Relaxed structures from a DFT study of an O vacancy near the interface of amorphous HfO2 on amorphous InGa3Zn2O8

They can include metastable forms and reference structures, such as a clean host or a free molecule. Learned potentials proposed many of the starting structures, and made any amorphous part.

A periodic cell (Ga30Hf40In10O159Zn20, charge +2), relaxed in HSE06:
259
Lattice="11 0 0 0 11 0 0 0 25.96" pbc="T T T"
Ga 0.882 4.814 0.225
O 0.655 1.308 0.379
Ga 1.844 9.309 0.571
O 4.555 5.704 0.723
O 4.322 10.971 0.664
O 0.63 7.955 0.782
O 3.505 8.436 0.909
Zn 4.784 1.872 1.02
O 10.283 5.799 0.97
In 9.75 2.426 1.1
O 7.699 9.958 1.314
Zn 7.292 0.847 1.705
O 1.858 5.484 1.695
O 7.218 5.847 1.709
Zn 7.116 7.952 1.797
In 9.779 9.833 1.843
O 1.026 10.327 1.928
Ga 1.411 1.277 2.128
Zn 5.753 4.567 2.131
Ga 4.522 9.766 2.105
O 3.164 2.011 2.19
O 6.243 2.606 2.155
Ga 0.531 6.752 2.281
O 9.087 7.801 2.316
O 0.604 3.02 2.377
O 9.343 0.861 2.476
Ga 8.922 5.579 2.54
In 3.481 6.769 2.452
O 8.908 3.7 2.559
Zn 2.66 3.828 2.718
O 5.244 8.074 2.859
O 5.772 0.05 2.999
O 1.725 7.848 3.154
O 4.251 4.936 3.381
O 3.336 10.155 3.46
O 10.608 5.776 3.561
Zn 4.045 0.99 3.717
Zn 7.578 2.836 3.651
Ga 1.501 9.655 3.722
Ga 0.194 4.056 3.879
O 10.294 9.659 3.991
O 1.167 0.749 4.055
O 8.188 6.082 4.271
In 10.085 0.803 4.505
In 9.063 7.973 4.476
Ga 6.755 10.666 4.478
O 1.922 4.274 4.569
Ga 5.455 7.907 4.709
O 7.111 8.903 4.678
O 8.018 1.003 4.933
O 3.477 6.936 4.891
O 10.272 2.963 5.029
O 6.598 3.6 5.079
Ga 3.466 5.096 5.159
O 3.685 1.938 5.29
Ga 7.21 5.229 5.521
O 1.613 9.352 5.586
O 5.897 6.473 5.719
O 5.887 0.254 5.989
In 1.891 1.239 6
Zn 5.058 2.927 6.142
Ga 2.777 8.088 6.114
O 4.585 8.741 6.34
O 9.727 7.931 6.443
O 10.794 0.343 6.562
Zn 0.009 9.349 6.688
Ga 7.436 1.151 6.762
Ga 10.457 3.428 6.79
O 4.075 4.557 6.833
Ga 4.746 10.425 7.127
O 7.924 5.25 7.245
O 1.05 2.642 7.299
O 10.531 5.175 7.279
O 3.027 0.036 7.406
Zn 5.672 7.286 7.409
O 9.071 2.369 7.538
O 6.292 2.36 7.57
Ga 9.104 6.653 7.596
O 2.053 7.515 7.708
O 8.287 10.813 7.794
Ga 9.891 0.708 8.182
Zn 0.941 5.969 8.173
O 7.384 7.706 8.27
In 7.659 3.66 8.618
Ga 4.243 4.73 8.741
O 0.406 9.842 8.691
O 5.747 10.456 8.655
Zn 1.887 2.645 8.947
O 4.545 6.716 8.886
Ga 7.421 9.487 8.87
Ga 2.202 10.376 8.91
Zn 5.437 1.619 9.225
O 3.805 2.963 9.214
O 10.177 6.96 9.186
Ga 2.848 7.46 9.445
O 2.37 5.543 9.538
O 6.02 4.704 9.594
O 3.436 9.234 9.67
O 1.948 0.818 9.986
O 9.915 1.094 10.012
Ga 10.693 8.696 9.994
O 7.161 2.119 10.079
O 8.917 9.377 10.134
In 6.296 6.72 10.203
O 8.868 4.258 10.283
O 6.388 8.897 10.531
O 1.174 3.246 10.648
Ga 9.515 5.937 10.622
O 1.317 7.834 10.62
Ga 4.847 9.985 10.727
O 4.777 0.805 10.831
Ga 8.328 1.093 11.046
Zn 0.477 0.32 11.076
O 8.123 6.902 11.22
In 3.235 2.049 11.308
Ga 1.816 4.942 11.252
Zn 7.205 3.603 11.483
In 10.368 3.078 11.666
O 10.907 5.332 11.669
Ga 7.928 8.862 11.674
O 3.378 4.07 11.82
O 5.034 6.732 11.889
O 10.985 9.543 11.853
O 7.696 10.817 12.205
O 8.52 2.421 12.383
Ga 4.646 5.116 12.54
Ga 1.067 8.069 12.514
O 4.587 9.584 12.5
O 10.82 1.14 12.671
O 2.07 6.332 12.803
O 6.112 4.089 12.931
O 2.57 1.01 12.974
Zn 5.627 8.124 13.198
O 0.75 3.597 13.357
O 7.544 8.337 13.382
Zn 10.14 10.401 13.395
O 10.564 7.412 13.478
Zn 3.336 10.328 13.659
Hf 0.29 5.522 13.797
Hf 7.097 0.603 14.108
O 2.07 8.657 14.057
Hf 1.141 1.779 14.167
O 4.21 5.239 14.402
Zn 8.747 7.239 14.417
O 5.389 1.833 14.465
O 9.486 5.25 14.633
Hf 3.147 6.984 14.72
O 8.733 10.543 14.718
Hf 5.546 3.823 14.952
O 4.901 7.923 14.995
O 0.405 10.919 15.117
O 7.978 1.965 15.348
O 1.529 5.81 15.349
O 10.511 2.323 15.358
O 5.974 10.534 15.353
O 2.491 2.284 15.6
O 3.164 10.582 15.606
Hf 9.034 3.735 15.835
O 7.075 4.711 15.776
Hf 9.627 0.715 16.089
Hf 4.478 1.045 16.169
O 7.911 7.58 16.241
Hf 1.485 9.53 16.233
Hf 6.16 8.781 16.493
O 4.778 3.203 16.688
O 2.672 7.672 16.651
O 10.919 7.897 16.668
O 0.185 4.158 16.977
Hf 1.954 3.054 17.344
Hf 0.965 6.242 17.27
O 5.461 7.104 17.544
O 10.246 10.317 17.479
O 5.883 1.043 17.627
O 8.738 4.459 17.608
Hf 7.059 5.744 17.641
O 9.347 1.822 17.823
Hf 9.2 8.428 17.763
O 7.578 9.693 17.776
O 3.379 1.682 18.033
O 2.098 10.044 17.976
O 2.385 4.891 18.125
O 5.01 9.556 18.05
O 0.804 1.906 18.513
Hf 3.743 7.974 18.506
Hf 5.285 2.72 18.753
O 6.141 4.535 18.823
O 8.3 6.866 18.764
Hf 10.201 3.614 18.856
O 10.857 5.71 18.943
O 1.716 7.441 19.022
Hf 10.119 0.455 19.197
Hf 6.468 10.869 19.249
Hf 2.754 0.346 19.461
O 10.216 8.376 19.534
O 6.954 1.99 19.773
O 3.895 6.418 19.827
O 4.69 0.856 20.052
Hf 1.821 5.592 20.071
O 3.294 9.37 20.132
O 8.449 10.713 20.076
O 8.902 4.448 20.173
O 0.786 10.806 20.204
O 0.801 3.854 20.336
O 9.871 2.064 20.465
O 4.372 3.439 20.46
Hf 9.511 6.412 20.463
Hf 0.955 8.76 20.578
O 6.213 9.701 20.972
O 2.415 1.626 21.108
Hf 7.694 3.167 21.244
O 0.457 6.76 21.31
O 8.15 7.645 21.335
Hf 4.708 5.284 21.37
Hf 0.575 2.225 21.557
O 6.685 4.878 21.795
Hf 8.183 9.581 21.82
O 2.655 5.515 21.881
Hf 4.424 9.007 21.921
O 10.364 9.431 21.949
Hf 4.275 1.974 22.025
O 5.347 7.148 22.087
O 2.323 8.4 22.175
O 9.16 5.613 22.417
O 6.277 2.115 22.491
O 4.243 10.929 22.533
O 8.719 2.784 22.946
Hf 7.296 6.627 22.931
O 4.291 3.93 22.961
O 0.483 3.425 23.131
O 0.491 0.89 23.234
Hf 1.655 6.758 23.171
O 7.298 8.644 23.495
O 8.744 10.703 23.497
Hf 10.724 10.116 23.785
Hf 9.668 4.355 23.899
O 3.193 1.681 24.027
O 0.33 8.164 23.995
O 4.331 8.901 24.036
Hf 7.129 2.167 24.411
O 3.153 6.345 24.442
O 0.336 5.756 24.543
O 5.846 5.909 24.451
Hf 3.946 10.838 24.581
O 6.109 0.267 24.668
Hf 1.296 2.168 24.678
O 8.555 6.452 24.682
Hf 4.173 4.451 24.865
O 1.949 10.241 24.966
O 8.049 3.878 25.073
Hf 7.538 9.93 25.154
O 5.443 2.957 25.417
Hf 10.204 7.322 25.44
Hf 4.703 7.424 25.368
O 10.696 3.468 25.539
O 2.351 3.796 25.497
O 9.644 9.378 25.547
Zn 7.245 5.449 25.815
O 8.239 1.25 25.878
O 6.373 8.327 25.948

A periodic cell (Ga30Hf40In10O159Zn20), relaxed in HSE06:
259
Lattice="11 0 0 0 11 0 0 0 25.96" pbc="T T T"
O 6.281 8.389 0.006
Ga 0.862 4.849 0.169
O 0.641 1.346 0.39
Ga 1.803 9.358 0.56
O 4.511 5.751 0.728
O 4.295 10.987 0.66
O 0.515 8.065 0.824
O 10.266 5.841 0.938
O 3.443 8.462 0.908
Zn 4.759 1.892 0.991
In 9.752 2.432 1.103
O 7.702 9.969 1.3
Zn 7.285 0.854 1.698
O 1.824 5.502 1.656
O 7.184 5.854 1.702
Zn 7.073 7.966 1.784
In 9.772 9.81 1.837
O 1.025 10.364 1.944
Ga 1.401 1.286 2.145
O 6.216 2.617 2.136
Zn 5.704 4.579 2.076
Ga 4.497 9.774 2.094
O 3.15 2.023 2.189
Ga 0.508 6.764 2.256
O 9.019 7.788 2.342
O 0.586 3.018 2.406
In 3.463 6.763 2.448
O 9.341 0.856 2.477
O 8.896 3.719 2.542
Ga 8.896 5.603 2.529
Zn 2.616 3.842 2.699
O 5.214 8.075 2.86
O 5.769 0.049 2.993
O 1.716 7.842 3.139
O 4.226 4.91 3.364
O 10.594 5.783 3.54
O 3.328 10.165 3.463
Zn 7.545 2.877 3.615
Zn 4.04 1.002 3.712
Ga 1.498 9.647 3.727
Ga 0.165 4.064 3.9
O 10.293 9.633 3.979
O 1.169 0.744 4.082
O 8.188 6.041 4.291
In 10.086 0.788 4.51
In 9.044 7.95 4.49
Ga 6.743 10.642 4.475
O 1.901 4.278 4.564
Ga 5.439 7.867 4.711
O 7.09 8.874 4.671
O 3.478 6.896 4.878
O 8.031 0.938 4.961
O 10.246 2.959 5.044
O 6.599 3.564 5.089
Ga 3.468 5.051 5.161
O 3.687 1.932 5.298
Ga 7.223 5.184 5.555
O 1.609 9.293 5.582
O 5.907 6.433 5.718
O 5.881 0.211 5.995
In 1.906 1.212 6.032
Ga 2.762 8.021 6.123
Zn 5.073 2.887 6.18
O 4.575 8.68 6.337
O 9.729 7.886 6.444
O 10.804 0.314 6.558
Zn 0.009 9.31 6.684
Ga 7.464 1.066 6.786
Ga 10.454 3.381 6.817
O 4.084 4.521 6.832
Ga 4.747 10.355 7.127
O 1.058 2.615 7.322
O 10.546 5.127 7.306
O 7.95 5.175 7.274
Zn 5.673 7.226 7.418
O 3.03 10.974 7.398
O 6.338 2.3 7.574
O 9.104 2.305 7.593
Ga 9.128 6.601 7.617
O 2.05 7.423 7.703
O 8.324 10.741 7.827
Ga 9.938 0.623 8.224
O 7.41 7.638 8.247
Zn 0.925 5.893 8.293
O 5.792 10.375 8.619
In 7.694 3.589 8.682
O 0.394 9.832 8.664
Ga 4.216 4.656 8.774
O 4.557 6.646 8.887
Ga 7.459 9.396 8.898
Ga 2.205 10.324 8.92
Zn 1.798 2.647 9.022
O 3.792 2.854 9.138
Zn 5.498 1.499 9.182
O 10.195 6.904 9.203
Ga 2.863 7.379 9.433
O 6.02 4.623 9.568
O 2.381 5.453 9.594
O 3.475 9.166 9.587
O 1.982 0.772 9.982
Ga 10.727 8.717 10.03
O 9.916 0.997 10.062
O 7.19 2.03 10.1
In 6.324 6.632 10.196
O 8.949 9.304 10.182
O 8.855 4.153 10.447
O 6.439 8.82 10.517
O 1.35 7.852 10.557
Ga 9.55 5.869 10.655
Ga 4.875 9.864 10.698
O 4.858 0.685 10.788
O 1.142 3.126 10.763
Ga 8.31 0.899 11.026
Zn 0.519 0.501 11.172
In 3.358 1.996 11.188
O 8.139 6.831 11.185
Ga 1.86 4.789 11.428
Zn 7.223 3.458 11.573
O 10.977 5.306 11.639
O 3.568 4.022 11.652
Ga 7.966 8.748 11.751
O 0.154 9.664 11.829
O 5.111 6.68 11.884
In 10.28 3.132 11.989
O 7.708 10.652 12.238
Ga 1.193 8.075 12.442
O 4.516 9.373 12.415
O 8.357 2.082 12.502
Ga 4.725 5.068 12.526
O 2.159 6.366 12.773
O 2.858 1.017 12.948
O 0.03 1.332 12.874
O 6.189 4.082 12.994
Zn 5.703 8.063 13.223
O 1.343 3.832 13.303
O 10.619 7.472 13.251
O 7.615 8.165 13.443
Zn 10.385 10.346 13.478
Zn 3.447 10.261 13.632
O 9.763 4.171 13.791
Hf 0.17 5.627 13.772
Hf 7.424 0.807 14.081
Hf 1.614 2.074 14.067
O 2.114 8.652 14.053
O 4.231 5.239 14.36
Zn 8.773 7.043 14.633
O 5.742 2.003 14.729
Hf 3.138 6.935 14.67
O 8.915 10.705 14.734
O 4.878 7.935 14.988
Hf 5.631 3.983 15.056
O 0.462 10.712 15.092
O 8.507 2.167 15.311
O 1.494 5.827 15.308
O 6.108 10.605 15.278
O 3.109 2.533 15.493
O 3.257 10.611 15.537
O 7.237 5.032 15.564
Hf 9.071 4.136 15.729
O 0.51 2.146 15.775
Hf 9.962 0.859 16.084
Hf 4.616 0.964 16.123
Hf 1.564 9.453 16.142
O 7.861 7.792 16.254
Hf 6.133 8.852 16.437
O 2.668 7.638 16.617
O 10.942 8.062 16.713
O 10.914 4.258 16.899
Hf 1.857 2.993 17.141
O 5.38 3.955 17.05
Hf 0.802 6.271 17.163
O 10.046 10.397 17.502
O 5.946 1.212 17.623
O 5.429 7.195 17.588
O 8.45 4.342 17.667
Hf 9.101 8.486 17.748
Hf 6.833 5.656 17.793
O 3.483 1.858 17.876
O 9.546 1.877 17.851
O 4.902 9.728 17.911
O 7.452 9.692 17.908
O 2.117 10.078 17.901
O 2.182 4.827 18.017
Hf 3.669 8.084 18.447
O 1.045 1.819 18.558
O 8.211 6.85 18.732
Hf 5.271 2.847 18.806
Hf 10.057 3.692 18.84
O 10.76 5.758 18.905
O 1.642 7.488 18.976
Hf 10.05 0.455 19.233
Hf 6.394 10.937 19.218
Hf 2.655 0.501 19.312
O 6.066 4.776 19.411
O 10.129 8.415 19.543
O 3.811 6.46 19.701
O 6.905 2.1 19.8
O 4.611 0.936 19.985
Hf 1.778 5.614 19.969
O 3.24 9.421 20.093
O 8.356 10.81 20.112
O 8.857 4.517 20.226
O 0.747 10.798 20.156
O 0.724 3.903 20.317
O 9.849 2.11 20.436
O 4.174 3.447 20.428
Hf 9.452 6.494 20.441
Hf 0.939 8.781 20.512
O 6.135 9.747 20.931
O 2.351 1.602 21.127
Hf 4.746 5.321 21.177
Hf 7.621 3.26 21.275
O 0.416 6.787 21.268
O 8.071 7.691 21.337
Hf 0.544 2.29 21.517
O 2.656 5.585 21.776
Hf 8.097 9.631 21.803
Hf 4.362 9.047 21.867
O 10.279 9.472 21.926
Hf 4.206 2.005 21.991
O 6.642 4.908 21.966
O 5.29 7.182 22.011
O 2.271 8.443 22.14
O 6.224 2.15 22.497
O 9.126 5.695 22.459
O 4.227 10.963 22.523
O 8.697 2.802 22.928
O 4.247 3.966 22.895
Hf 7.23 6.679 22.942
O 0.465 3.461 23.121
Hf 1.63 6.776 23.084
O 0.424 0.931 23.229
O 7.175 8.718 23.475
O 8.674 10.743 23.486
Hf 10.661 10.149 23.738
Hf 9.656 4.366 23.856
O 3.162 1.709 24.015
O 0.328 8.207 23.971
O 4.265 8.925 24.012
Hf 7.093 2.214 24.402
O 3.097 6.366 24.413
O 0.301 5.79 24.501
O 5.783 5.969 24.46
Hf 3.925 10.863 24.559
O 6.08 0.315 24.689
Hf 1.266 2.175 24.663
O 8.465 6.619 24.719
Hf 4.138 4.487 24.772
O 8.011 3.958 25.013
O 1.927 10.3 24.967
Hf 7.494 9.946 25.137
O 5.41 3.01 25.402
Hf 10.186 7.359 25.395
Hf 4.627 7.46 25.359
O 10.665 3.495 25.526
O 2.322 3.825 25.451
O 9.6 9.414 25.502
Zn 7.212 5.507 25.797
O 8.212 1.326 25.888

A periodic cell (Ga30Hf40In10O159Zn20, charge +1, net moment 1 μB), relaxed in HSE06:
259
Lattice="11 0 0 0 11 0 0 0 25.96" pbc="T T T"
O 6.272 8.418 0.004
Ga 0.867 4.85 0.17
O 0.647 1.348 0.4
Ga 1.801 9.374 0.568
O 4.517 5.749 0.729
O 4.3 10.993 0.657
O 10.279 5.85 0.928
O 0.469 8.118 0.856
O 3.436 8.468 0.906
Zn 4.778 1.892 1.002
In 9.765 2.445 1.107
O 7.728 9.976 1.28
O 1.827 5.521 1.65
Zn 7.308 0.856 1.691
O 7.184 5.854 1.698
Zn 7.075 7.974 1.772
In 9.791 9.803 1.829
O 1.048 10.383 1.96
O 6.233 2.624 2.139
Zn 5.711 4.581 2.086
Ga 4.499 9.781 2.093
Ga 1.411 1.297 2.153
O 3.16 2.032 2.19
Ga 0.511 6.779 2.258
O 9.004 7.785 2.349
O 0.598 3.034 2.396
In 3.465 6.77 2.448
O 9.35 0.861 2.469
O 8.913 3.736 2.547
Ga 8.892 5.624 2.536
Zn 2.617 3.85 2.7
O 5.215 8.082 2.855
O 5.776 0.054 2.972
O 1.724 7.855 3.135
O 4.223 4.919 3.367
O 10.592 5.801 3.537
O 3.345 10.171 3.479
Zn 7.563 2.877 3.618
Zn 4.05 1.012 3.712
Ga 1.514 9.657 3.732
Ga 0.152 4.075 3.885
O 10.283 9.64 3.977
O 1.165 0.758 4.09
O 8.186 6.052 4.3
In 10.077 0.786 4.503
In 9.03 7.965 4.494
Ga 6.736 10.652 4.463
O 1.887 4.285 4.563
Ga 5.428 7.883 4.71
O 7.077 8.889 4.684
O 8.013 0.964 4.938
O 3.466 6.907 4.882
O 10.24 2.961 5.029
O 6.606 3.57 5.09
Ga 3.45 5.064 5.155
O 3.678 1.969 5.278
Ga 7.206 5.201 5.549
O 1.596 9.298 5.585
O 5.888 6.445 5.715
O 5.851 0.238 5.968
In 1.895 1.271 6.017
Ga 2.748 8.028 6.125
Zn 5.062 2.917 6.156
O 4.556 8.698 6.341
O 9.705 7.908 6.455
O 10.785 0.327 6.566
Zn 10.995 9.324 6.681
Ga 7.419 1.112 6.752
Ga 10.427 3.402 6.795
O 4.065 4.538 6.832
Ga 4.718 10.387 7.104
O 1.032 2.65 7.316
O 10.511 5.148 7.281
O 7.919 5.197 7.275
O 3.007 0.021 7.385
Zn 5.637 7.233 7.415
O 6.295 2.327 7.574
O 9.065 2.335 7.567
Ga 9.098 6.618 7.613
O 2.033 7.425 7.706
O 8.269 10.771 7.779
Ga 9.875 0.655 8.185
Zn 0.913 5.895 8.236
O 7.378 7.651 8.238
O 5.741 10.404 8.616
In 7.669 3.616 8.667
O 0.393 9.791 8.669
Ga 4.204 4.674 8.757
Ga 7.418 9.424 8.839
O 4.524 6.657 8.896
Ga 2.175 10.348 8.888
Zn 1.754 2.654 9.023
Zn 5.44 1.559 9.189
O 3.745 2.895 9.174
O 10.174 6.893 9.213
Ga 2.827 7.396 9.445
O 5.999 4.641 9.573
O 2.341 5.471 9.585
O 3.421 9.182 9.577
O 1.924 0.779 9.975
O 9.877 0.99 10.017
Ga 10.7 8.667 9.999
O 7.152 2.078 10.092
O 8.926 9.326 10.114
In 6.3 6.646 10.199
O 8.846 4.173 10.445
O 6.391 8.837 10.474
O 1.313 7.812 10.625
Ga 4.834 9.904 10.647
Ga 9.527 5.875 10.678
O 4.8 0.724 10.784
O 1.081 3.158 10.757
Ga 8.296 0.983 11.01
Zn 0.441 0.422 11.109
In 3.274 1.999 11.22
O 8.126 6.871 11.195
Ga 1.812 4.816 11.342
Zn 7.213 3.505 11.542
Ga 7.914 8.835 11.645
O 3.47 4.016 11.739
O 10.951 5.335 11.714
O 5.056 6.655 11.877
O 0.049 9.562 11.877
In 10.259 3.168 12.061
O 7.664 10.725 12.188
O 4.473 9.381 12.361
O 8.359 2.145 12.508
Ga 1.104 8.025 12.515
Ga 4.683 5.047 12.551
O 10.931 1.265 12.791
O 2.1 6.311 12.843
O 2.759 0.94 12.928
O 6.201 4.12 12.973
Zn 5.633 8.068 13.158
O 7.527 8.321 13.342
O 1.193 3.659 13.364
Zn 10.349 10.422 13.447
O 10.573 7.368 13.535
Zn 3.418 10.221 13.612
O 9.675 4.322 13.935
Hf 0.299 5.491 13.87
Hf 7.364 0.752 14.069
Hf 1.475 1.863 14.12
O 2.082 8.604 14.078
O 4.304 5.227 14.418
Zn 8.845 7.511 14.436
O 5.692 2.012 14.708
Hf 3.18 6.916 14.717
O 8.906 10.645 14.709
Hf 5.798 4.011 15.037
O 4.913 7.928 14.967
O 0.556 10.852 15.059
O 8.409 2.068 15.343
O 6.108 10.593 15.26
O 1.609 5.719 15.403
O 2.923 2.363 15.512
O 3.291 10.537 15.528
O 7.422 4.97 15.617
O 0.214 2.285 15.722
Hf 9.195 3.88 15.868
Hf 9.914 0.788 16.097
Hf 4.581 0.967 16.109
O 7.994 7.821 16.133
Hf 1.569 9.458 16.157
Hf 6.186 8.82 16.419
O 2.71 7.654 16.629
O 10.977 8.003 16.672
O 5.44 3.931 17.028
O 10.992 4.249 17.023
Hf 1.806 2.996 17.141
Hf 0.879 6.254 17.235
O 5.524 7.146 17.544
O 10.166 10.34 17.481
O 5.928 1.176 17.593
O 8.514 4.275 17.743
Hf 9.153 8.442 17.746
O 9.528 1.844 17.839
Hf 6.895 5.57 17.805
O 3.486 1.88 17.882
O 4.969 9.659 17.909
O 7.519 9.668 17.856
O 2.143 10.092 17.886
O 2.251 4.784 18.063
O 1.022 1.785 18.518
Hf 3.74 8.038 18.457
O 8.271 6.819 18.692
Hf 5.28 2.815 18.799
Hf 10.117 3.659 18.932
O 10.816 5.736 18.966
O 1.7 7.454 18.98
Hf 10.097 0.424 19.219
Hf 6.426 10.917 19.196
Hf 2.692 0.492 19.311
O 6.147 4.701 19.433
O 10.183 8.393 19.531
O 3.878 6.422 19.694
O 6.925 2.054 19.776
O 4.637 0.91 19.959
Hf 1.825 5.575 20.005
O 3.277 9.395 20.074
O 8.396 10.776 20.073
O 0.788 10.783 20.158
O 0.783 3.86 20.35
O 8.919 4.505 20.3
O 9.908 2.065 20.426
O 4.216 3.434 20.445
Hf 9.493 6.495 20.476
Hf 0.986 8.766 20.521
O 6.161 9.746 20.903
O 2.385 1.583 21.112
Hf 4.777 5.31 21.215
Hf 7.587 3.26 21.256
O 0.455 6.777 21.285
O 8.085 7.689 21.32
Hf 0.577 2.231 21.545
O 2.702 5.595 21.797
Hf 8.12 9.63 21.788
Hf 4.395 9.048 21.872
O 10.308 9.451 21.919
Hf 4.223 2.005 22.014
O 6.669 4.917 21.988
O 5.31 7.184 22.01
O 2.302 8.446 22.139
O 6.237 2.149 22.488
O 9.16 5.75 22.51
O 4.261 10.962 22.522
O 8.712 2.803 22.88
O 4.271 3.965 22.912
Hf 7.247 6.701 22.963
O 0.504 3.439 23.121
Hf 1.653 6.785 23.107
O 0.451 0.918 23.238
O 7.156 8.744 23.442
O 8.694 10.741 23.463
Hf 10.679 10.137 23.738
Hf 9.697 4.332 23.819
O 3.183 1.706 24.007
O 0.369 8.211 23.989
O 4.27 8.922 24.011
Hf 7.107 2.228 24.403
O 3.106 6.363 24.43
O 0.309 5.788 24.495
O 5.793 5.98 24.464
Hf 3.944 10.858 24.564
O 6.1 0.327 24.689
Hf 1.291 2.167 24.683
Hf 4.154 4.493 24.796
O 8.429 6.727 24.759
O 8.034 3.989 24.965
O 1.938 10.316 24.973
Hf 7.51 9.946 25.122
O 5.433 3.016 25.407
Hf 10.194 7.357 25.393
Hf 4.633 7.465 25.37
O 10.677 3.493 25.515
O 2.336 3.82 25.463
O 9.613 9.426 25.478
Zn 7.238 5.516 25.794
O 8.23 1.358 25.879
